Relaxed structures: Fm-3m CaO(100) on Pnma YCuS2(001)

9 cells of CaO(100) on 2 of YCuS2(001), with [01-3] along [010]; the film is strained by +5.0% and −3.0% in the plane and −0.1% along its normal. The learned potential PET-MAD placed the film on the substrate, for up to three pairs of terminations. DFT then relaxed up to 6 Å on each side of the interface, with the rest of the substrate held and the rest of the film rigid, and the same atoms of each slab alone.

The interface (72 Ca, 24 Cu, 72 O, 48 S and 24 Y atoms), relaxed in r2SCAN+rVV10:
240
Lattice="-7.8602 0 0 -3.9301 -13.3977 0 0 0 51.84" pbc="T T F"
Cu -8.851 -7.229 6.579
Cu -4.921 -7.229 6.579
S -8.848 -9.412 6.875
S -4.918 -9.412 6.875
S -6.883 -6.086 6.968
S -2.953 -6.086 6.968
Y -6.882 -8.651 8.389
Y -2.952 -8.651 8.389
Y -8.847 -5.134 8.651
Y -4.917 -5.134 8.651
Cu -10.807 -12.876 9.717
Cu -6.877 -12.876 9.717
S -6.883 -3.985 10.012
S -2.953 -3.985 10.012
S -8.845 -7.306 10.109
S -4.915 -7.306 10.109
S -4.912 -0.55 10.092
S -0.982 -0.55 10.092
S -10.809 -10.688 10.16
S -6.879 -10.688 10.16
Cu -6.883 -6.132 10.903
Cu -2.953 -6.132 10.903
Y -6.878 -1.816 11.636
Y -2.948 -1.816 11.636
Y -8.844 -11.597 11.724
Y -4.914 -11.597 11.724
Cu -8.842 -7.306 12.448
Cu -4.912 -7.306 12.448
S -10.808 -12.884 13.221
S -6.878 -12.884 13.221
S -6.878 -6.185 13.246
S -2.948 -6.185 13.246
S -4.913 -2.734 13.168
S -0.983 -2.734 13.168
S -8.843 -9.433 13.3
S -4.913 -9.433 13.3
Cu -4.913 -0.618 14.025
Cu -0.983 -0.618 14.025
Y -6.878 -8.492 14.819
Y -2.948 -8.492 14.819
Y -8.843 -4.905 14.763
Y -4.913 -4.905 14.763
Cu -10.808 -12.78 15.557
Cu -6.878 -12.78 15.557
S -8.843 -7.213 16.336
S -4.913 -7.213 16.336
S -6.878 -3.965 16.282
S -2.948 -3.965 16.282
S -10.808 -10.664 16.414
S -6.878 -10.664 16.414
S -4.913 -0.514 16.361
S -0.983 -0.514 16.361
Cu -6.878 -6.081 17.14
Cu -2.948 -6.081 17.14
Y -8.843 -11.604 17.934
Y -4.913 -11.604 17.934
Y -6.878 -1.793 17.878
Y -2.948 -1.793 17.878
Cu -8.843 -7.317 18.672
Cu -4.913 -7.317 18.672
S -4.913 -2.734 19.397
S -0.983 -2.734 19.397
S -10.808 -12.884 19.45
S -6.878 -12.884 19.45
S -8.843 -9.433 19.529
S -4.913 -9.433 19.529
S -6.878 -6.185 19.476
S -2.948 -6.185 19.476
Cu -4.91 -0.604 20.226
Cu -0.979 -0.605 20.234
Y -8.83 -4.894 20.993
Y -4.926 -4.901 20.98
Y -6.877 -8.513 21.067
Y -2.947 -8.511 21.058
Cu -10.805 -12.806 21.774
Cu -6.859 -12.812 21.78
S -6.868 -3.951 22.546
S -2.959 -4 22.495
S -4.927 -0.608 22.549
S -8.835 -7.234 22.629
S -4.918 -7.238 22.63
S -0.968 -0.607 22.568
S -10.788 -10.683 22.692
S -6.842 -10.686 22.708
Cu -6.876 -6.155 22.98
Cu -2.947 -6.19 22.966
Y -8.82 -11.861 24.061
Y -4.876 -11.861 24.077
Y -2.987 -1.899 24.162
Y -6.903 -1.858 24.352
S -1.061 -2.974 25.606
S -6.832 -12.867 25.668
S -10.779 -12.772 25.663
S -4.9 -2.591 25.805
Cu -4.933 -0.332 26.547
Cu -1.905 -1.271 26.726
Ca -1.244 -3.729 28.55
O -4.988 -0.002 28.53
Ca -6.477 -12.5 28.633
Ca -9.611 -11.094 28.6
O -10.252 -8.9 28.645
Ca -7.822 -8.13 28.628
Ca -3.022 -6.651 28.622
Ca -6.084 -5.172 28.601
Ca -4.416 -2.33 28.64
O -1.899 -1.383 28.622
Ca -7.367 -0.697 28.606
O -4.135 -11.841 28.71
O -7.203 -10.351 28.664
Ca -4.763 -9.604 28.65
O -5.44 -7.401 28.659
O -8.484 -5.925 28.669
O -3.673 -4.464 28.716
O -6.754 -2.941 28.742
O -9.572 -11.138 30.947
Ca -8.913 -13.366 30.974
O -6.543 -12.615 30.969
Ca -4.11 -11.863 30.997
Ca -7.183 -10.367 30.992
O -4.776 -9.628 30.98
Ca -10.227 -8.885 30.985
O -7.84 -8.146 30.976
Ca -5.427 -7.389 30.988
O -3.025 -6.669 30.978
Ca -8.483 -5.905 30.984
O -6.09 -5.174 30.979
Ca -3.671 -4.433 30.999
O -1.286 -3.667 30.97
Ca -6.766 -2.948 31.002
O -4.315 -2.179 30.976
Ca -1.94 -1.45 30.978
O -7.377 -0.69 30.963
O -8.922 -13.355 33.365
Ca -6.521 -12.611 33.365
O -4.119 -11.866 33.365
Ca -9.577 -11.122 33.365
O -7.176 -10.378 33.365
Ca -4.774 -9.633 33.365
O -10.232 -8.889 33.365
Ca -7.831 -8.145 33.365
O -5.429 -7.4 33.365
Ca -3.027 -6.656 33.365
O -8.486 -5.912 33.365
Ca -6.084 -5.168 33.365
O -3.682 -4.423 33.365
Ca -1.28 -3.679 33.365
O -6.739 -2.934 33.365
Ca -4.337 -2.19 33.365
O -1.935 -1.446 33.365
Ca -7.394 -0.702 33.365
Ca -8.922 -13.355 35.759
O -6.521 -12.611 35.759
Ca -4.119 -11.866 35.759
O -9.577 -11.122 35.759
Ca -7.176 -10.378 35.759
O -4.774 -9.633 35.759
Ca -10.232 -8.889 35.759
O -7.831 -8.145 35.759
Ca -5.429 -7.4 35.759
O -3.027 -6.656 35.759
Ca -8.486 -5.912 35.759
O -6.084 -5.168 35.759
Ca -3.682 -4.423 35.759
O -1.28 -3.679 35.759
Ca -6.739 -2.934 35.759
O -4.337 -2.19 35.759
Ca -1.935 -1.446 35.759
O -7.394 -0.702 35.759
O -8.922 -13.355 38.153
Ca -6.521 -12.611 38.153
O -4.119 -11.866 38.153
Ca -9.577 -11.122 38.153
O -7.176 -10.378 38.153
Ca -4.774 -9.633 38.153
O -10.232 -8.889 38.153
Ca -7.831 -8.145 38.153
O -5.429 -7.4 38.153
Ca -3.027 -6.656 38.153
O -8.486 -5.912 38.153
Ca -6.084 -5.168 38.153
O -3.682 -4.423 38.153
Ca -1.28 -3.679 38.153
O -6.739 -2.934 38.153
Ca -4.337 -2.19 38.153
O -1.935 -1.446 38.153
Ca -7.394 -0.702 38.153
Ca -8.922 -13.355 40.547
O -6.521 -12.611 40.547
Ca -4.119 -11.866 40.547
O -9.577 -11.122 40.547
Ca -7.176 -10.378 40.547
O -4.774 -9.633 40.547
Ca -10.232 -8.889 40.547
O -7.831 -8.145 40.547
Ca -5.429 -7.4 40.547
O -3.027 -6.656 40.547
Ca -8.486 -5.912 40.547
O -6.084 -5.168 40.547
Ca -3.682 -4.423 40.547
O -1.28 -3.679 40.547
Ca -6.739 -2.934 40.547
O -4.337 -2.19 40.547
Ca -1.935 -1.446 40.547
O -7.394 -0.702 40.547
O -8.928 -13.356 42.922
Ca -6.515 -12.609 42.931
O -4.125 -11.867 42.922
Ca -9.572 -11.12 42.931
O -7.182 -10.379 42.922
Ca -4.768 -9.632 42.931
O -10.239 -8.89 42.922
Ca -7.825 -8.143 42.931
O -5.435 -7.402 42.922
Ca -3.022 -6.654 42.931
O -8.492 -5.913 42.922
Ca -6.078 -5.166 42.931
O -3.688 -4.424 42.922
Ca -1.275 -3.677 42.931
O -6.745 -2.936 42.922
Ca -4.332 -2.188 42.931
O -1.942 -1.447 42.922
Ca -7.389 -0.7 42.931
Ca -8.922 -13.355 45.287
O -6.522 -12.612 45.257
Ca -4.119 -11.867 45.287
O -9.579 -11.123 45.257
Ca -7.176 -10.378 45.287
O -4.776 -9.635 45.257
Ca -10.232 -8.889 45.287
O -7.832 -8.146 45.257
Ca -5.429 -7.401 45.287
O -3.029 -6.658 45.257
Ca -8.486 -5.912 45.287
O -6.086 -5.169 45.257
Ca -3.682 -4.424 45.287
O -1.282 -3.68 45.257
Ca -6.739 -2.935 45.287
O -4.339 -2.192 45.257
Ca -1.935 -1.446 45.287
O -7.396 -0.703 45.257

The strained slab of Fm-3m CaO(100) alone (72 Ca and 72 O atoms), relaxed in r2SCAN+rVV10:
144
Lattice="-7.8602 0 0 -3.9301 -13.3977 0 0 0 30.24" pbc="T T F"
O -8.92 -13.358 6.819
Ca -6.518 -12.613 6.799
O -4.116 -11.869 6.819
Ca -9.574 -11.124 6.799
O -7.173 -10.38 6.819
Ca -4.771 -9.636 6.799
O -10.23 -8.892 6.819
Ca -7.827 -8.147 6.799
O -5.426 -7.403 6.819
Ca -3.024 -6.658 6.799
O -8.483 -5.915 6.819
Ca -6.081 -5.17 6.799
O -3.68 -4.426 6.819
Ca -1.277 -3.681 6.799
O -6.737 -2.937 6.819
Ca -4.334 -2.193 6.799
O -1.933 -1.449 6.819
Ca -7.391 -0.704 6.799
Ca -8.919 -13.357 9.15
O -6.518 -12.613 9.139
Ca -4.116 -11.869 9.15
O -9.575 -11.124 9.139
Ca -7.173 -10.38 9.15
O -4.771 -9.636 9.139
Ca -10.229 -8.891 9.15
O -7.828 -8.147 9.139
Ca -5.426 -7.403 9.15
O -3.024 -6.658 9.139
Ca -8.483 -5.914 9.15
O -6.081 -5.17 9.139
Ca -3.679 -4.425 9.15
O -1.278 -3.681 9.139
Ca -6.736 -2.937 9.15
O -4.334 -2.193 9.139
Ca -1.932 -1.448 9.15
O -7.391 -0.704 9.139
O -8.919 -13.357 11.53
Ca -6.518 -12.613 11.53
O -4.116 -11.868 11.53
Ca -9.574 -11.124 11.53
O -7.173 -10.38 11.53
Ca -4.771 -9.636 11.53
O -10.229 -8.891 11.53
Ca -7.827 -8.147 11.53
O -5.426 -7.403 11.53
Ca -3.024 -6.658 11.53
O -8.482 -5.914 11.53
Ca -6.081 -5.17 11.53
O -3.679 -4.425 11.53
Ca -1.277 -3.681 11.53
O -6.736 -2.937 11.53
Ca -4.334 -2.192 11.53
O -1.932 -1.448 11.53
Ca -7.391 -0.704 11.53
Ca -8.919 -13.357 13.924
O -6.518 -12.613 13.924
Ca -4.116 -11.868 13.924
O -9.574 -11.124 13.924
Ca -7.173 -10.38 13.924
O -4.771 -9.636 13.924
Ca -10.229 -8.891 13.924
O -7.827 -8.147 13.924
Ca -5.426 -7.403 13.924
O -3.024 -6.658 13.924
Ca -8.482 -5.914 13.924
O -6.081 -5.17 13.924
Ca -3.679 -4.425 13.924
O -1.277 -3.681 13.924
Ca -6.736 -2.937 13.924
O -4.334 -2.192 13.924
Ca -1.932 -1.448 13.924
O -7.391 -0.704 13.924
O -8.919 -13.357 16.318
Ca -6.518 -12.613 16.318
O -4.116 -11.868 16.318
Ca -9.574 -11.124 16.318
O -7.173 -10.38 16.318
Ca -4.771 -9.636 16.318
O -10.229 -8.891 16.318
Ca -7.827 -8.147 16.318
O -5.426 -7.403 16.318
Ca -3.024 -6.658 16.318
O -8.482 -5.914 16.318
Ca -6.081 -5.17 16.318
O -3.679 -4.425 16.318
Ca -1.277 -3.681 16.318
O -6.736 -2.937 16.318
Ca -4.334 -2.192 16.318
O -1.932 -1.448 16.318
Ca -7.391 -0.704 16.318
Ca -8.919 -13.357 18.712
O -6.518 -12.613 18.712
Ca -4.116 -11.868 18.712
O -9.574 -11.124 18.712
Ca -7.173 -10.38 18.712
O -4.771 -9.636 18.712
Ca -10.229 -8.891 18.712
O -7.827 -8.147 18.712
Ca -5.426 -7.403 18.712
O -3.024 -6.658 18.712
Ca -8.482 -5.914 18.712
O -6.081 -5.17 18.712
Ca -3.679 -4.425 18.712
O -1.277 -3.681 18.712
Ca -6.736 -2.937 18.712
O -4.334 -2.192 18.712
Ca -1.932 -1.448 18.712
O -7.391 -0.704 18.712
O -8.925 -13.358 21.087
Ca -6.512 -12.611 21.096
O -4.122 -11.869 21.087
Ca -9.569 -11.123 21.096
O -7.179 -10.381 21.087
Ca -4.765 -9.634 21.096
O -10.236 -8.892 21.087
Ca -7.822 -8.145 21.096
O -5.432 -7.404 21.087
Ca -3.019 -6.657 21.096
O -8.489 -5.915 21.087
Ca -6.075 -5.168 21.096
O -3.685 -4.426 21.087
Ca -1.272 -3.679 21.096
O -6.742 -2.938 21.087
Ca -4.329 -2.191 21.096
O -1.939 -1.449 21.087
Ca -7.385 -0.702 21.096
O -6.519 -12.614 23.422
O -9.576 -11.126 23.422
O -4.772 -9.637 23.422
O -7.829 -8.148 23.422
O -3.026 -6.66 23.422
O -6.082 -5.171 23.422
O -1.279 -3.683 23.422
O -4.336 -2.194 23.422
O -7.393 -0.705 23.422
Ca -8.919 -13.358 23.452
Ca -4.116 -11.869 23.452
Ca -7.173 -10.38 23.452
Ca -10.229 -8.892 23.452
Ca -5.426 -7.403 23.452
Ca -8.483 -5.915 23.452
Ca -3.679 -4.426 23.452
Ca -6.736 -2.937 23.452
Ca -1.932 -1.449 23.452
